Relaxed point defects in CaLaMgTaO6 (P21)

Each is one defect in a periodic cell, named by the atoms that it adds and removes. Nearby atoms may have rearranged, and its site needn't be the most stable one. Unless it was free, the lattice is the bulk crystal's, which may come from another functional.

O in place of one La atom (Ca8La7Mg8O49Ta8, charge -1), loosely relaxed in r2SCAN+rVV10:
80
Lattice="-11.0563 0 0.0076 -5.5159 5.6171 -7.8671 -5.5159 -5.6171 -7.8671" pbc="T T T"
O -13.616 -1.112 -14.036
Ta -20.714 0.017 -13.838
Ta -15.217 0.036 -13.837
O -10.813 -1.561 -13.355
O -16.801 1.201 -13.367
O -11.239 1.185 -13.395
O -16.346 -1.558 -13.349
O -9.209 0.142 -11.854
O -12.885 -2.75 -11.765
O -18.38 -2.668 -11.758
La -17.892 -0.256 -11.765
La -12.426 -0.212 -11.797
O -14.758 0.194 -11.835
La -9.764 2.615 -11.784
La -15.294 2.701 -11.804
O -10.852 -1.622 -10.251
O -16.876 1.344 -10.35
O -16.391 -1.597 -10.22
O -11.271 1.25 -10.23
O -16.266 3.891 -9.964
Ta -6.877 -2.876 -9.774
Ta -12.382 -2.827 -9.783
Mg -15.216 0.038 -9.824
Mg -9.64 0.018 -9.828
Ta -12.441 2.834 -9.738
O -8.437 1.722 -9.588
Ta -6.854 2.945 -9.592
O -13.919 -4.017 -9.517
O -8.477 -3.961 -9.497
O -13.506 -1.216 -9.513
O -8.004 -1.197 -9.529
O -13.996 1.663 -9.464
O -13.52 4.437 -9.442
O -8.042 4.376 -9.149
O -11.843 -3.042 -7.957
Ca -15.15 -2.643 -7.998
O -6.419 -2.928 -7.889
Ca -9.549 -2.496 -7.876
O -15.846 -0.138 -7.889
O -10.102 -0.106 -7.879
Ca -7.118 0.214 -7.897
Ca -12.424 0.259 -7.874
O -11.916 2.657 -7.9
Ca -15.086 3.099 -7.881
Ca -12.521 -5.363 -7.817
Ca -6.976 -5.292 -7.766
O -6.329 2.537 -7.821
Ca -9.606 2.991 -7.785
O -10.247 5.424 -7.798
O -15.721 5.501 -7.808
O -13.714 -1.242 -6.572
O -8.577 -3.994 -6.294
O -14.07 1.555 -6.295
O -14.082 -3.987 -6.228
O -8.044 -1.104 -6.22
O -8.482 1.569 -6.214
O -13.649 4.451 -6.233
Ta -15.159 -0.058 -6.144
Mg -12.422 -2.709 -6.04
Ta -9.747 -0.014 -5.957
Mg -6.921 -2.765 -5.942
Mg -12.429 2.762 -5.92
Mg -6.885 2.786 -5.891
O -10.707 -1.694 -5.753
O -11.142 1.245 -5.64
O -5.286 -1.542 -5.479
O -5.515 1.157 -5.365
O -12.997 -0.703 -3.954
O -3.352 -0.345 -3.967
La -6.907 -0.184 -3.978
O -9.258 -0.001 -3.974
O -7.373 -2.699 -3.881
O -12.89 -2.207 -3.908
La -9.772 2.539 -3.934
La -4.135 2.599 -3.936
O -5.64 1.232 -2.453
O -5.349 -1.616 -2.357
O -11.156 1.348 -2.25
Mg -9.724 -0.012 -1.937
Mg -4.087 -0.042 -1.84

O in place of one La atom (Ca8La7Mg8O49Ta8, charge -3), loosely relaxed in r2SCAN+rVV10:
80
Lattice="-11.0563 0 0.0076 -5.5159 5.6171 -7.8671 -5.5159 -5.6171 -7.8671" pbc="T T T"
O -13.587 -1.14 -14.073
Ta -20.703 -0.02 -13.867
Ta -15.192 -0.01 -13.849
O -10.812 -1.572 -13.354
O -16.75 1.148 -13.402
O -11.227 1.151 -13.417
O -16.316 -1.582 -13.343
O -9.213 0.081 -11.856
O -18.374 -2.566 -11.756
La -12.387 -0.206 -11.789
O -14.736 0.135 -11.838
La -15.25 2.637 -11.782
La -9.657 2.615 -11.836
O -12.874 -2.715 -11.732
La -17.89 -0.159 -11.712
O -18.341 2.761 -11.722
O -11.246 1.245 -10.26
O -16.359 -1.638 -10.168
O -10.862 -1.619 -10.179
O -16.779 1.209 -10.153
O -16.27 3.859 -10.035
Ta -6.873 -2.88 -9.791
Mg -15.179 0.006 -9.754
Mg -9.634 0.018 -9.784
Ta -6.902 2.904 -9.77
Ta -12.419 -2.822 -9.72
Ta -12.396 2.835 -9.743
O -13.992 -3.955 -9.454
O -8.512 -3.932 -9.491
O -13.491 -1.183 -9.466
O -7.988 -1.194 -9.481
O -13.954 1.664 -9.544
O -8.463 1.666 -9.5
O -13.496 4.437 -9.452
O -8.036 4.375 -9.275
Ca -15.179 3.013 -7.974
O -11.853 -3.031 -7.9
O -6.418 -2.999 -7.909
Ca -15.178 -2.52 -7.855
Ca -9.536 -2.487 -7.852
Ca -6.944 0.244 -7.897
O -6.397 2.581 -7.881
O -11.821 2.657 -7.929
Ca -12.509 -5.36 -7.826
Ca -6.965 -5.352 -7.825
O -15.691 -0.145 -7.796
O -10.15 -0.131 -7.842
Ca -12.457 0.272 -7.841
Ca -9.512 2.969 -7.805
O -15.733 5.432 -7.831
O -10.229 5.384 -7.809
O -14.016 1.62 -6.579
O -13.637 -1.26 -6.409
O -14.093 -4.02 -6.264
O -8.559 -4.024 -6.294
O -8.025 -1.103 -6.259
O -13.616 4.466 -6.261
O -8.474 1.569 -6.188
Mg -6.897 -2.789 -5.964
Ta -15.021 0 -5.962
Mg -12.394 -2.757 -5.911
Ta -9.722 -0.019 -5.942
Mg -12.426 2.779 -5.949
Mg -6.86 2.779 -5.922
O -10.66 -1.717 -5.683
O -5.262 -1.609 -5.597
O -11.132 1.236 -5.616
O -5.509 1.213 -5.414
O -13.875 0.575 -4.343
La -6.816 -0.219 -4.023
O -9.184 0.028 -3.963
O -7.358 -2.693 -3.91
La -9.756 2.527 -3.92
La -4.146 2.657 -3.878
O -3.845 -0.354 -3.832
O -5.347 -1.634 -2.378
O -5.734 1.231 -2.367
O -11.217 1.289 -2.309
Mg -9.719 -0.026 -1.952
Mg -4.124 -0.029 -1.839

O in place of one La atom (Ca8La7Mg8O49Ta8, charge -5), loosely relaxed in r2SCAN+rVV10:
80
Lattice="-11.0563 0 0.0076 -5.5159 5.6171 -7.8671 -5.5159 -5.6171 -7.8671" pbc="T T T"
O -19.129 -1.116 -14.094
O -13.6 -1.079 -14.048
Ta -20.734 -0.015 -13.882
Ta -15.206 0.068 -13.817
O -10.828 -1.643 -13.431
O -11.284 1.143 -13.384
O -16.779 1.189 -13.419
O -16.317 -1.531 -13.307
O -9.375 -0.043 -11.852
La -12.391 -0.234 -11.782
O -14.703 0.24 -11.821
O -18.763 2.132 -11.77
La -9.849 2.53 -11.768
O -12.917 -2.7 -11.738
O -18.39 -2.624 -11.74
La -17.983 -0.121 -11.72
La -15.249 2.818 -11.732
O -10.869 -1.653 -10.174
O -16.357 -1.62 -10.159
O -11.32 1.238 -10.199
O -16.804 1.253 -10.188
Ta -17.939 2.996 -10.035
Ta -6.868 -2.851 -9.769
Mg -9.655 0.032 -9.777
Mg -15.196 0.068 -9.775
Ta -12.455 -2.802 -9.706
O -16.044 3.714 -9.711
Ta -12.43 2.903 -9.647
O -14.049 -3.913 -9.481
O -8.508 -3.909 -9.494
O -7.986 -1.176 -9.479
O -13.505 -1.132 -9.463
O -8.502 1.683 -9.481
O -13.951 1.712 -9.394
O -8.069 4.414 -9.427
Ca -7.027 -5.384 -7.88
O -11.942 -2.973 -7.886
O -6.394 -2.988 -7.895
Ca -15.155 -2.481 -7.865
Ca -9.612 -2.501 -7.9
O -10.162 -0.1 -7.867
Ca -6.99 0.419 -7.95
O -11.807 2.686 -7.855
O -6.605 2.702 -7.945
Ca -9.395 3.069 -7.909
O -15.714 -0.065 -7.81
Ca -12.471 0.32 -7.81
Ca -15.415 2.875 -7.772
O -15.81 5.464 -7.808
O -10.182 5.479 -7.81
Ca -12.485 -5.266 -7.733
O -13.642 -1.191 -6.366
O -14.189 -4.025 -6.338
O -8.554 -3.972 -6.309
O -7.938 -0.985 -6.252
O -14.038 1.622 -6.243
O -8.582 1.653 -6.158
Mg -6.921 -2.758 -5.979
Ta -9.713 -0.009 -5.977
Mg -6.946 2.818 -5.964
O -10.486 -1.778 -5.89
Ta -15.096 -0.005 -5.924
Mg -12.398 2.813 -5.897
Mg -12.382 -2.598 -5.615
O -5.249 -1.604 -5.584
O -11.183 1.173 -5.587
O -5.683 1.228 -5.619
La -6.797 -0.17 -4.014
O -9.194 -0.027 -3.962
O -3.907 0.148 -3.992
O -7.29 -2.621 -3.857
La -9.804 2.493 -3.919
La -4.145 2.606 -3.926
O -11.826 -1.708 -3.786
O -5.31 -1.627 -2.298
O -11.232 1.291 -2.288
O -5.784 1.258 -2.331
Mg -4.114 0.005 -1.958
Mg -9.743 -0.061 -1.9
O -7.894 -1.066 -1.568

O in place of one La atom (Ca8La7Mg8O49Ta8, charge -2, atomic moments summing to 0.8 μB), loosely relaxed in r2SCAN+rVV10:
80
Lattice="-11.0563 0 0.0076 -5.5159 5.6171 -7.8671 -5.5159 -5.6171 -7.8671" pbc="T T T"
O -13.601 -1.135 -14.087
Ta -20.71 -0.002 -13.863
Ta -15.197 0.006 -13.858
O -10.825 -1.565 -13.367
O -16.762 1.158 -13.413
O -11.212 1.19 -13.395
O -16.334 -1.564 -13.348
O -9.212 0.096 -11.863
O -12.895 -2.713 -11.755
O -18.39 -2.639 -11.753
La -12.401 -0.198 -11.808
O -14.736 0.158 -11.844
La -9.647 2.589 -11.782
La -15.287 2.656 -11.798
La -17.893 -0.168 -11.727
O -18.358 2.789 -11.729
O -11.25 1.255 -10.25
O -16.374 -1.617 -10.213
O -10.863 -1.617 -10.241
O -16.781 1.23 -10.194
O -16.284 3.873 -10.021
Ta -6.872 -2.86 -9.768
Ta -12.396 -2.819 -9.76
Mg -15.188 0.01 -9.804
Mg -9.649 0.004 -9.803
Ta -6.901 2.906 -9.766
Ta -12.413 2.834 -9.743
O -13.935 -4.007 -9.507
O -8.479 -3.943 -9.458
O -13.504 -1.205 -9.463
O -8.001 -1.198 -9.503
O -13.957 1.65 -9.464
O -8.465 1.655 -9.5
O -13.508 4.435 -9.45
O -8.074 4.352 -9.28
Ca -15.135 -2.624 -7.974
Ca -6.985 -5.341 -7.852
O -11.864 -3.026 -7.929
O -6.392 -2.942 -7.884
O -15.822 -0.183 -7.871
O -10.142 -0.151 -7.859
Ca -7.088 0.276 -7.918
O -6.387 2.569 -7.885
O -11.868 2.66 -7.912
Ca -15.168 3.056 -7.944
Ca -12.512 -5.363 -7.815
Ca -9.549 -2.51 -7.844
Ca -12.438 0.269 -7.815
Ca -9.545 2.985 -7.816
O -10.233 5.412 -7.819
O -15.741 5.456 -7.828
O -13.717 -1.243 -6.45
O -14.089 -4.019 -6.291
O -8.552 -4.017 -6.291
O -14.078 1.58 -6.34
O -13.647 4.445 -6.257
O -8.033 -1.102 -6.233
O -8.497 1.566 -6.204
Ta -15.167 -0.026 -6.129
Mg -6.901 -2.774 -5.939
Mg -12.43 -2.745 -5.929
Ta -9.743 -0.025 -5.949
Mg -12.424 2.785 -5.927
Mg -6.885 2.785 -5.933
O -10.703 -1.709 -5.705
O -11.145 1.238 -5.647
O -5.262 -1.522 -5.423
O -5.558 1.186 -5.411
La -6.905 -0.188 -3.982
O -9.246 0.014 -3.971
O -7.387 -2.7 -3.885
O -13.158 -0.008 -3.914
O -3.477 0.006 -3.939
La -9.772 2.537 -3.93
La -4.14 2.647 -3.937
O -5.341 -1.605 -2.397
O -5.669 1.252 -2.435
O -11.171 1.336 -2.253
Mg -9.729 -0.025 -1.951
Mg -4.111 -0.011 -1.856

O in place of one La atom (Ca8La7Mg8O49Ta8, charge -4, atomic moments summing to 0.9 μB), loosely relaxed in r2SCAN+rVV10:
80
Lattice="-11.0563 0 0.0076 -5.5159 5.6171 -7.8671 -5.5159 -5.6171 -7.8671" pbc="T T T"
O -19.123 -1.112 -14.093
O -13.596 -1.089 -14.057
Ta -20.712 0.004 -13.859
Ta -15.2 0.054 -13.83
O -10.812 -1.61 -13.401
O -16.773 1.184 -13.411
O -11.262 1.165 -13.383
O -16.316 -1.54 -13.317
La -12.38 -0.222 -11.785
O -9.309 0.046 -11.843
O -14.706 0.227 -11.825
O -18.689 2.25 -11.757
La -9.848 2.582 -11.786
O -12.91 -2.7 -11.737
O -18.396 -2.612 -11.743
La -17.943 -0.137 -11.72
La -15.253 2.748 -11.74
O -16.364 -1.615 -10.176
O -10.859 -1.644 -10.191
O -16.786 1.261 -10.193
O -11.302 1.255 -10.206
Ta -17.964 2.95 -9.908
Ta -6.876 -2.852 -9.773
Mg -9.641 0.034 -9.778
Mg -15.194 0.055 -9.767
O -16.104 3.793 -9.79
Ta -12.442 -2.794 -9.717
Ta -12.438 2.889 -9.663
O -14.033 -3.913 -9.484
O -8.511 -3.912 -9.498
O -7.976 -1.169 -9.474
O -13.495 -1.131 -9.469
O -13.974 1.714 -9.417
O -8.474 1.677 -9.443
O -8.08 4.394 -9.366
Ca -7.001 -5.369 -7.867
O -11.929 -2.975 -7.886
O -6.407 -2.985 -7.896
Ca -15.168 -2.493 -7.872
Ca -9.591 -2.489 -7.884
O -10.169 -0.11 -7.863
Ca -6.973 0.372 -7.897
O -11.839 2.679 -7.859
O -6.525 2.678 -7.927
Ca -9.466 3.051 -7.869
Ca -12.486 -5.294 -7.777
O -15.722 -0.104 -7.812
Ca -12.471 0.312 -7.805
Ca -15.329 2.971 -7.826
O -15.775 5.477 -7.799
O -10.193 5.464 -7.811
O -13.649 -1.192 -6.378
O -14.143 -4.006 -6.325
O -8.558 -3.978 -6.304
O -14.062 1.63 -6.254
O -7.968 -1.011 -6.247
O -8.572 1.641 -6.165
Mg -6.927 -2.761 -5.976
Ta -9.726 -0.01 -5.973
Mg -6.926 2.815 -5.955
Ta -15.101 -0.005 -5.934
Mg -12.411 2.808 -5.895
Mg -12.4 -2.685 -5.819
O -10.53 -1.773 -5.842
O -5.268 -1.602 -5.58
O -11.188 1.181 -5.593
O -5.692 1.215 -5.598
La -6.816 -0.17 -4.011
O -9.22 -0.027 -3.961
O -3.896 0.119 -3.994
O -7.317 -2.64 -3.862
La -9.798 2.503 -3.919
La -4.147 2.581 -3.923
O -11.999 -1.733 -3.768
O -5.329 -1.622 -2.304
O -11.228 1.297 -2.288
O -5.782 1.253 -2.331
Mg -4.113 0 -1.951
Mg -9.725 -0.025 -1.901
O -7.927 -1.092 -1.559

O in place of one Mg atom (Ca8La8Mg7O49Ta8, charge +2), loosely relaxed in r2SCAN+rVV10:
80
Lattice="-11.0563 0 0.0076 -5.5159 5.6171 -7.8671 -5.5159 -5.6171 -7.8671" pbc="T T T"
O -13.605 -1.151 -14.062
Ta -20.693 0.012 -13.896
Ta -15.2 -0.001 -13.851
O -16.347 -1.562 -13.366
O -10.792 -1.608 -13.432
O -11.228 1.137 -13.421
O -16.762 1.16 -13.392
O -9.196 0.145 -11.958
La -12.357 -0.278 -11.885
O -12.863 -2.75 -11.771
O -14.711 0.104 -11.832
La -15.23 2.549 -11.846
La -9.624 2.54 -11.795
O -18.354 -2.709 -11.746
La -17.984 -0.211 -11.724
O -12.776 2.778 -11.648
O -10.907 -1.704 -10.329
O -16.321 -1.66 -10.151
O -16.773 1.257 -10.225
O -10.823 3.887 -10.138
O -11.18 0.988 -9.964
Mg -15.181 0.007 -9.798
Ta -17.883 2.862 -9.76
Ta -12.446 -2.826 -9.715
Ta -6.865 -2.819 -9.708
O -8.487 1.853 -9.566
Ta -12.509 2.945 -9.645
O -14.009 -3.951 -9.508
O -8.446 -3.96 -9.505
O -13.5 -1.189 -9.467
O -7.871 -1.223 -9.416
O -10.166 0.188 -9.408
O -13.979 1.683 -9.425
O -13.502 4.497 -9.426
O -10.435 -0.103 -8.07
O -6.329 -3.078 -7.886
O -11.858 -2.972 -7.907
Ca -15.134 -2.556 -7.902
Ca -9.528 -2.542 -7.912
Ca -6.973 0.272 -7.905
O -11.882 2.604 -7.874
O -6.376 2.659 -7.921
Ca -9.583 3.102 -7.912
O -15.739 5.403 -7.867
Ca -6.96 -5.39 -7.808
Ca -12.461 -5.313 -7.752
O -15.68 -0.158 -7.834
Ca -12.741 0.316 -7.788
Ca -15.178 3.04 -7.755
O -10.167 5.433 -7.829
O -8.574 1.567 -6.415
O -14.078 -3.999 -6.348
O -8.108 -1.156 -6.332
O -13.618 4.452 -6.266
O -8.584 -3.988 -6.233
O -13.646 -1.153 -6.199
O -14.084 1.587 -6.2
Mg -12.416 -2.786 -5.964
Mg -6.88 -2.842 -5.95
Ta -15.236 -0.031 -5.975
Mg -6.909 2.785 -5.973
Mg -12.407 2.819 -5.923
Ta -9.59 0.008 -5.827
O -10.772 -1.552 -5.678
O -11.183 1.154 -5.551
O -5.728 1.16 -5.569
O -5.324 -1.588 -5.485
O -9.124 0.078 -4.004
O -3.779 0.095 -3.959
La -4.127 2.635 -3.959
O -12.83 -2.667 -3.922
La -12.459 -0.158 -3.936
La -6.709 -0.196 -3.906
La -9.731 2.684 -3.906
O -10.818 -1.612 -2.408
O -11.22 1.239 -2.44
O -5.739 1.222 -2.317
Mg -9.7 0.027 -1.898
Mg -4.117 0.015 -1.897
O -2.411 -1.124 -1.648

O in place of one Mg atom (Ca8La8Mg7O49Ta8, charge -2), loosely relaxed in r2SCAN+rVV10:
80
Lattice="-11.0563 0 0.0076 -5.5159 5.6171 -7.8671 -5.5159 -5.6171 -7.8671" pbc="T T T"
O -13.579 -1.141 -14.043
Ta -20.743 -0.011 -13.973
Ta -15.147 0.032 -13.83
O -16.315 -1.591 -13.416
O -16.742 1.15 -13.365
O -11.184 1.134 -13.321
O -9.362 -0.481 -11.955
La -17.91 -0.262 -11.775
O -14.703 0.104 -11.827
La -15.251 2.608 -11.778
O -12.841 -2.788 -11.727
O -18.396 -2.722 -11.737
La -12.282 -0.301 -11.729
La -9.726 2.605 -11.658
O -8.874 0.538 -10.983
O -11.451 1.28 -10.265
O -16.338 -1.661 -10.215
O -16.875 1.233 -10.197
O -10.88 -1.788 -10.138
O -10.891 3.99 -10.132
Mg -15.214 0.005 -9.784
Ta -12.433 -2.854 -9.678
Ta -6.846 -2.828 -9.699
Ta -12.481 2.824 -9.734
Ta -6.899 2.886 -9.717
O -8.482 -3.91 -9.52
O -13.524 -1.2 -9.461
O -14.101 1.718 -9.494
O -14.048 -3.952 -9.424
O -13.548 4.47 -9.446
O -7.804 -1.247 -9.306
O -8.535 2.042 -9.322
Ca -9.596 -2.312 -8.121
Ca -12.41 -5.413 -7.868
O -6.275 -3.13 -7.876
Ca -12.485 0.254 -7.903
Ca -7.06 0.353 -7.894
O -11.995 2.624 -7.879
O -6.318 2.679 -7.889
Ca -15.116 3.06 -7.862
O -15.791 5.45 -7.883
Ca -7.038 -5.367 -7.816
O -11.918 -3.006 -7.836
Ca -15.094 -2.535 -7.842
O -15.764 -0.185 -7.838
O -10.122 5.401 -7.815
O -10.29 -0.15 -7.745
Ca -9.734 3.018 -7.725
O -13.628 4.472 -6.355
O -8.559 -3.989 -6.293
O -13.628 -1.144 -6.277
O -8.095 -1.125 -6.277
O -14.094 -4.045 -6.156
O -14.109 1.601 -6.236
O -8.553 1.619 -6.247
Mg -6.905 -2.802 -5.952
Ta -15.22 -0.017 -6
Ta -9.681 -0.004 -5.986
Mg -6.896 2.797 -5.954
Mg -12.428 -2.806 -5.891
Mg -12.458 2.804 -5.924
O -5.718 1.155 -5.553
O -5.283 3.989 -5.613
O -5.291 -1.598 -5.521
O -11.206 1.224 -5.496
O -10.851 -1.543 -5.424
O -9.187 0.123 -3.96
O -3.744 0.084 -3.978
O -12.884 -2.64 -3.857
O -7.404 -2.603 -3.895
La -12.408 -0.176 -3.918
La -6.862 -0.19 -3.933
La -9.696 2.595 -3.935
La -4.197 2.588 -3.912
O -11.228 1.23 -2.402
O -10.811 -1.627 -2.337
O -5.811 1.141 -2.25
Mg -9.67 0.007 -1.94
Mg -4.129 0.001 -1.901
O -2.337 -0.991 -1.687

O in place of one Mg atom (Ca8La8Mg7O49Ta8, charge -4), loosely relaxed in r2SCAN+rVV10:
80
Lattice="-11.0563 0 0.0076 -5.5159 5.6171 -7.8671 -5.5159 -5.6171 -7.8671" pbc="T T T"
Ca -12.459 0.174 -15.486
Ta -15.227 -0.045 -13.858
Ta -20.694 -0.069 -13.838
O -16.368 -1.652 -13.397
O -10.823 -1.659 -13.392
O -16.788 1.083 -13.375
O -11.25 1.062 -13.369
O -9.185 0.013 -11.91
La -12.452 -0.32 -11.832
O -14.795 -0.073 -11.818
La -15.299 2.523 -11.767
O -18.425 -2.697 -11.717
La -9.703 2.567 -11.705
La -17.876 -0.198 -11.539
O -10.99 -1.75 -10.406
O -11.352 1.258 -10.299
O -16.595 1.28 -10.223
O -16.368 -1.708 -10.112
O -16.273 3.84 -10.146
Mg -15.172 -0.073 -9.774
Ta -12.481 2.812 -9.758
O -8.468 -4.075 -9.675
Ta -6.942 -2.956 -9.657
Ta -12.392 -2.919 -9.688
Ca -9.678 -0.171 -9.666
O -7.906 1.107 -9.72
Ta -7.014 2.86 -9.701
O -14.004 -4.044 -9.509
O -13.511 -1.26 -9.461
O -13.995 1.582 -9.458
O -9.024 3.19 -9.531
O -13.618 4.376 -9.398
O -7.844 -1.343 -9.316
Ca -15.197 3.018 -7.95
O -12.026 -3.092 -7.865
Ca -15.111 -2.65 -7.922
O -12.008 2.629 -7.892
O -6.437 2.579 -7.869
Ca -12.475 -5.461 -7.839
O -6.324 -3.183 -7.846
O -15.679 -0.257 -7.812
Ca -6.9 0.201 -7.822
Ca -12.664 0.282 -7.833
O -10.185 5.285 -7.826
O -15.744 5.395 -7.818
O -10.429 0.084 -7.675
Ca -9.78 2.826 -7.497
O -14.129 -4.047 -6.261
O -13.62 -1.219 -6.269
O -13.643 4.402 -6.301
O -8.066 -1.165 -6.188
O -14.106 1.531 -6.213
O -8.495 1.465 -6.187
O -8.147 4.333 -6.178
O -8.487 -4.199 -6.127
Ta -9.686 -0.14 -5.959
Mg -12.428 -2.861 -5.932
Mg -6.961 -2.877 -5.934
Ta -15.199 -0.128 -5.944
Mg -6.914 2.714 -5.911
Mg -12.479 2.791 -5.876
O -5.315 -1.671 -5.531
O -5.678 1.091 -5.532
O -10.897 -1.59 -5.445
O -11.18 1.219 -5.44
La -6.95 -0.197 -3.952
O -3.693 -0.081 -3.974
O -12.853 -2.709 -3.869
O -7.474 -2.742 -3.891
La -12.336 -0.201 -3.866
O -9.289 0.007 -3.947
La -4.177 2.447 -3.897
La -9.739 2.585 -3.89
O -7.402 2.753 -3.894
O -5.627 -1.532 -2.511
O -11.162 1.264 -2.401
O -5.745 1.158 -2.336
Mg -4.005 -0.299 -1.87
Mg -9.718 -0.064 -1.896
O -1.881 -0.79 -1.671

O in place of one Mg atom (Ca8La8Mg7O49Ta8, charge +1, atomic moments summing to 0.9 μB), loosely relaxed in r2SCAN+rVV10:
80
Lattice="-11.0563 0 0.0076 -5.5159 5.6171 -7.8671 -5.5159 -5.6171 -7.8671" pbc="T T T"
O -13.607 -1.15 -14.076
Ta -20.706 0.009 -13.896
Ta -15.196 0.003 -13.846
O -10.799 -1.616 -13.417
O -16.349 -1.545 -13.359
O -11.251 1.122 -13.422
O -16.758 1.167 -13.375
O -9.227 0.14 -11.953
O -12.898 -2.798 -11.791
La -12.322 -0.322 -11.843
O -14.685 0.105 -11.838
La -9.614 2.527 -11.79
La -15.223 2.554 -11.842
O -18.357 -2.687 -11.738
La -17.998 -0.188 -11.709
O -12.762 2.791 -11.644
O -10.91 -1.776 -10.31
O -16.342 -1.641 -10.151
O -16.757 1.271 -10.235
O -10.791 3.856 -10.13
O -11.199 0.939 -9.908
Mg -15.177 0.007 -9.811
Ta -17.882 2.888 -9.757
Ta -12.425 -2.839 -9.734
Ta -6.872 -2.808 -9.705
O -8.429 1.861 -9.59
Ta -12.49 2.939 -9.644
O -14.024 -3.965 -9.504
O -8.462 -3.938 -9.514
O -13.517 -1.21 -9.487
O -7.879 -1.215 -9.412
O -13.973 1.688 -9.438
O -13.491 4.491 -9.42
O -10.123 0.3 -9.303
Ca -9.564 -2.522 -7.953
O -10.466 -0.162 -8.048
O -6.324 -3.069 -7.888
O -11.88 -2.994 -7.904
Ca -15.117 -2.559 -7.923
Ca -6.971 0.294 -7.908
O -11.875 2.606 -7.869
O -6.36 2.671 -7.921
Ca -9.564 3.112 -7.942
O -15.746 5.389 -7.863
Ca -6.959 -5.371 -7.798
Ca -12.461 -5.309 -7.763
O -15.672 -0.151 -7.842
Ca -12.751 0.301 -7.816
Ca -15.166 3.033 -7.759
O -10.164 5.434 -7.827
O -8.587 1.573 -6.458
O -14.096 -3.996 -6.325
O -8.596 -3.974 -6.253
O -8.098 -1.145 -6.321
O -13.624 4.458 -6.267
O -13.647 -1.157 -6.216
O -14.078 1.584 -6.2
Mg -12.417 -2.786 -5.964
Mg -6.885 -2.842 -5.952
Ta -15.234 -0.028 -5.98
Mg -6.919 2.782 -5.972
Mg -12.403 2.825 -5.917
Ta -9.591 0.02 -5.846
O -10.773 -1.54 -5.683
O -5.739 1.144 -5.59
O -5.312 -1.595 -5.491
O -11.181 1.167 -5.537
O -9.13 0.09 -4.014
O -3.78 0.084 -3.963
O -12.825 -2.643 -3.929
La -12.45 -0.152 -3.94
La -6.732 -0.196 -3.92
La -4.139 2.626 -3.935
La -9.734 2.68 -3.897
O -10.789 -1.608 -2.431
O -11.238 1.242 -2.432
O -5.776 1.149 -2.304
Mg -9.7 0.031 -1.898
Mg -4.111 0.008 -1.9
O -2.377 -1.083 -1.637

O in place of one Mg atom (Ca8La8Mg7O49Ta8, charge -1, atomic moments summing to 0.9 μB), loosely relaxed in r2SCAN+rVV10:
80
Lattice="-11.0563 0 0.0076 -5.5159 5.6171 -7.8671 -5.5159 -5.6171 -7.8671" pbc="T T T"
O -19.163 -1.122 -14.112
O -13.571 -1.126 -14.057
Ta -20.776 0.01 -13.96
Ta -15.14 0.027 -13.846
O -16.313 -1.604 -13.409
O -10.793 -1.576 -13.368
O -16.756 1.134 -13.39
O -11.186 1.163 -13.298
O -9.334 -0.355 -11.797
La -17.774 -0.327 -11.774
O -14.747 0.102 -11.832
La -15.247 2.615 -11.789
O -18.375 -2.751 -11.738
O -12.859 -2.779 -11.726
La -12.304 -0.265 -11.696
La -9.765 2.762 -11.738
O -8.762 0.674 -11.106
O -11.365 1.336 -10.305
O -10.881 -1.773 -10.167
O -16.316 -1.691 -10.196
O -16.85 1.225 -10.199
Mg -15.196 0.003 -9.779
Ta -12.43 -2.845 -9.689
Ta -6.847 -2.844 -9.699
Ta -12.458 2.825 -9.74
Ta -6.894 2.855 -9.715
O -8.476 -3.938 -9.504
O -14.051 1.686 -9.514
O -14.041 -3.958 -9.445
O -7.821 -1.252 -9.395
O -13.516 -1.193 -9.444
O -13.554 4.456 -9.417
O -8.464 1.867 -9.263
Ca -9.605 -2.332 -8.103
Ca -7.044 -5.383 -7.86
O -6.294 -3.119 -7.877
Ca -15.099 -2.528 -7.868
Ca -12.482 0.249 -7.867
Ca -7.087 0.33 -7.911
O -11.991 2.629 -7.88
O -6.308 2.698 -7.876
Ca -15.097 3.049 -7.894
O -15.79 5.438 -7.857
Ca -12.424 -5.41 -7.835
O -11.917 -3.011 -7.847
O -15.769 -0.164 -7.846
O -10.279 -0.142 -7.761
Ca -9.709 2.991 -7.766
O -10.135 5.389 -7.816
O -8.572 -3.985 -6.302
O -13.662 -1.154 -6.26
O -8.123 -1.143 -6.297
O -14.105 1.607 -6.252
O -14.124 -4.027 -6.182
O -8.556 1.611 -6.218
Mg -6.929 -2.794 -5.962
Ta -15.235 0.015 -6.018
Ta -9.694 -0.01 -6.003
Mg -12.443 -2.822 -5.898
Mg -12.454 2.794 -5.924
Mg -6.89 2.818 -5.937
O -5.338 -1.558 -5.555
O -11.227 1.198 -5.51
O -5.7 1.194 -5.523
O -10.867 -1.555 -5.446
O -3.743 0.05 -3.982
O -9.215 0.091 -3.958
O -7.403 -2.594 -3.899
La -12.407 -0.19 -3.922
La -6.894 -0.165 -3.934
La -9.688 2.559 -3.937
La -4.178 2.571 -3.888
O -12.902 -2.663 -3.849
O -11.254 1.194 -2.385
O -10.825 -1.647 -2.318
O -5.391 -1.587 -2.273
O -5.789 1.17 -2.277
Mg -9.671 -0.007 -1.933
Mg -4.146 -0.002 -1.894
O -2.417 -1.091 -1.658
